Relaxed structures: P-31m BaSb2O6(10-12) on P63mc GaN(11-20)

1 cell of BaSb2O6(10-12) on 2 of GaN(11-20), with [1-210] along [0001]; the film is strained by +1.6% and −2.5% in the plane and +0.8% along its normal. The learned potential PET-MAD placed the film on the substrate, for up to three pairs of terminations. DFT then relaxed up to 6 Å on each side of the interface, with the rest of the substrate held and the rest of the film rigid, and the same atoms of each slab alone.

The interface (8 Ba, 48 Ga, 48 N, 48 O and 16 Sb atoms), relaxed in r2SCAN+rVV10:
168
Lattice="5.1828 0 0 0 11.0241 0 0 0 51.84" pbc="T T F"
N 3.25 0.934 6.719
N 0.658 4.575 6.72
N 3.25 6.446 6.719
N 0.658 10.087 6.72
Ga 5.057 0.725 6.947
Ga 2.465 4.783 6.945
Ga 5.057 6.237 6.947
Ga 2.465 10.295 6.945
N 0.642 1.835 8.306
Ga 2.592 1.857 8.268
N 3.233 3.675 8.306
Ga 5.181 3.653 8.267
N 0.642 7.347 8.306
Ga 2.592 7.369 8.268
N 3.233 9.187 8.306
Ga 5.181 9.165 8.267
N 3.223 0.927 9.895
Ga 5.177 0.911 9.923
N 0.632 4.583 9.895
Ga 2.586 4.6 9.923
N 3.223 6.439 9.895
Ga 5.177 6.424 9.923
N 0.632 10.095 9.895
Ga 2.586 10.112 9.923
N 0.639 1.837 11.49
Ga 2.591 1.837 11.49
Ga 0 3.675 11.49
N 3.23 3.675 11.49
N 0.639 7.349 11.49
Ga 2.591 7.349 11.49
Ga 0 9.187 11.49
N 3.23 9.187 11.49
Ga 0 0.919 13.081
N 3.23 0.919 13.081
N 0.639 4.593 13.081
Ga 2.591 4.593 13.081
Ga 0 6.431 13.081
N 3.23 6.431 13.081
N 0.639 10.105 13.081
Ga 2.591 10.105 13.081
N 0.639 1.837 14.672
Ga 2.591 1.837 14.672
Ga 0 3.675 14.672
N 3.23 3.675 14.672
N 0.639 7.349 14.672
Ga 2.591 7.349 14.672
Ga 0 9.187 14.672
N 3.23 9.187 14.672
Ga 0 0.919 16.264
N 3.23 0.919 16.264
N 0.639 4.593 16.264
Ga 2.591 4.593 16.264
Ga 0 6.431 16.264
N 3.23 6.431 16.264
N 0.639 10.105 16.264
Ga 2.591 10.105 16.264
N 0.639 1.837 17.855
Ga 2.591 1.837 17.855
Ga 0 3.675 17.855
N 3.23 3.675 17.855
N 0.639 7.349 17.855
Ga 2.591 7.349 17.855
Ga 0 9.187 17.855
N 3.23 9.187 17.855
N 3.229 0.92 19.444
Ga 5.181 0.914 19.436
N 0.642 4.6 19.433
Ga 2.593 4.6 19.449
Ga 0 6.433 19.442
N 0.641 10.101 19.446
Ga 2.592 10.108 19.437
N 3.231 6.437 19.455
N 0.636 1.831 21
Ga 2.584 1.865 21.026
Ga 0 3.666 21
N 3.229 3.701 21.046
N 0.639 7.343 21.021
Ga 2.586 7.347 21.048
Ga 0.011 9.177 21.037
N 3.239 9.187 21.031
Ga 2.593 10.2 22.547
Ga 0.004 0.907 22.633
N 3.241 0.965 22.619
N 0.637 4.602 22.605
Ga 0.014 6.427 22.643
N 0.66 10.1 22.638
Ga 2.581 4.583 22.687
N 3.243 6.426 22.674
Ga 5.038 3.47 23.943
N 0.656 1.857 24.109
Ga 2.52 7.422 24.143
N 3.313 9.268 24.091
Ga 2.502 1.909 24.183
N 0.659 7.301 24.172
Ga 0.072 9.081 24.194
N 3.225 3.702 24.287
O 2.757 0.663 25.708
Sb 2.625 9.647 25.925
O 0.714 9.703 25.917
O 2.883 7.707 26.126
Ba 3.159 5.231 26.728
O 4.715 2.095 26.837
O 2.167 2.956 27.467
Sb 3.129 1.221 27.575
O 3.34 10.192 27.669
O 5.11 4.461 28.258
Sb 0.514 2.535 28.454
O 1.504 0.822 28.65
O 2.151 5.987 29.145
Ba 0.426 9.445 29.107
O 4.134 1.559 29.267
O 4.747 6.946 29.704
Sb 0.53 5.212 29.989
O 1.056 3.286 30.21
O 2.513 8.48 30.639
Sb 3.123 6.582 30.79
O 4.094 4.866 31.069
Ba 3.133 2.371 31.605
O 1.52 5.76 31.613
O 4.746 10.007 31.597
O 2.162 10.923 32.175
Sb 3.133 9.189 32.415
O 3.734 7.285 32.561
O 5.122 1.418 33.109
Sb 0.542 10.538 33.253
O 1.513 8.804 33.496
O 2.155 2.944 34.056
Ba 0.542 6.333 34.064
O 4.111 9.721 34.072
O 4.753 3.86 34.635
Sb 0.541 2.126 34.875
O 1.143 0.223 35.021
O 2.531 5.38 35.568
Sb 3.133 3.475 35.713
O 4.105 1.742 35.956
O 1.52 2.658 36.532
O 4.746 6.905 36.516
Ba 3.133 10.294 36.524
O 2.162 7.821 37.094
Sb 3.133 6.087 37.334
O 3.734 4.184 37.48
O 5.122 9.341 38.028
Sb 0.542 7.437 38.173
O 1.513 5.703 38.416
Ba 0.542 3.231 38.983
O 4.111 6.62 38.992
O 2.155 10.866 38.975
O 4.753 0.758 39.554
Sb 0.539 10.053 39.781
O 1.145 8.158 39.926
O 2.554 2.266 40.586
Sb 3.146 0.384 40.654
O 4.121 9.669 40.901
Ba 3.068 7.101 41.377
O 1.507 10.61 41.435
O 4.804 3.697 41.515
O 2.198 4.663 42.097
Sb 3.188 2.94 42.394
O 3.759 0.989 42.481
O 5.122 6.22 42.743
Sb 0.581 4.306 43.19
O 1.547 2.551 43.447
O 1.997 8.291 43.467
Ba 0.608 10.765 43.762
O 4.164 3.546 44.015
Sb 0.706 7.192 44.26
O 1.219 5.397 44.81
O 4.832 8.482 45.068

The strained slab of P-31m BaSb2O6(10-12) alone (8 Ba, 48 O and 16 Sb atoms), relaxed in r2SCAN+rVV10:
72
Lattice="5.1828 0 0 0 11.0241 0 0 0 33.6" pbc="T T F"
O 4.04 8.195 7.03
O 2.485 0.242 7.299
Sb 2.978 9.467 7.844
O 4.712 2.083 8.097
Ba 3.101 5.873 8.334
O 1.696 8.367 8.642
O 2.147 3.062 8.658
Sb 3.119 1.317 8.923
O 3.758 10.429 9.357
O 5.122 4.622 9.622
Sb 0.511 2.675 9.713
O 1.502 0.961 10.012
O 4.079 1.92 10.59
O 2.18 6.038 10.666
Ba 0.623 9.536 10.727
O 4.746 6.965 11.187
Sb 0.546 5.237 11.444
O 1.137 3.357 11.516
O 2.555 8.485 12.168
Sb 3.152 6.588 12.315
O 4.132 4.871 12.56
Ba 3.15 2.391 13.107
O 1.536 5.779 13.115
O 4.763 10.026 13.099
O 2.178 10.942 13.678
Sb 3.149 9.208 13.918
O 3.751 7.305 14.064
O 5.139 1.438 14.612
Sb 0.558 10.558 14.756
O 1.53 8.824 14.999
O 2.171 2.963 15.559
Ba 0.558 6.352 15.567
O 4.128 9.741 15.575
O 4.769 3.879 16.137
Sb 0.558 2.145 16.377
O 1.159 0.242 16.524
O 2.547 5.399 17.071
Sb 3.15 3.495 17.216
O 4.121 1.761 17.459
O 1.536 2.678 18.035
O 4.763 6.925 18.019
Ba 3.15 10.313 18.027
O 2.178 7.84 18.597
Sb 3.149 6.106 18.837
O 3.751 4.203 18.983
O 5.139 9.36 19.531
Sb 0.558 7.456 19.675
O 1.53 5.722 19.918
Ba 0.558 3.25 20.486
O 4.128 6.639 20.494
O 2.171 10.886 20.478
O 4.769 0.778 21.057
Sb 0.556 10.072 21.284
O 1.161 8.177 21.429
O 2.57 2.285 22.088
Sb 3.162 0.403 22.157
O 4.137 9.688 22.403
Ba 3.084 7.12 22.88
O 1.523 10.629 22.938
O 4.82 3.716 23.018
O 2.214 4.682 23.6
Sb 3.204 2.959 23.897
O 3.776 1.008 23.984
O 5.138 6.24 24.246
Sb 0.597 4.325 24.692
O 1.563 2.57 24.95
O 2.014 8.31 24.97
Ba 0.625 10.785 25.265
O 4.18 3.565 25.518
Sb 0.722 7.211 25.763
O 1.235 5.417 26.313
O 4.848 8.502 26.571
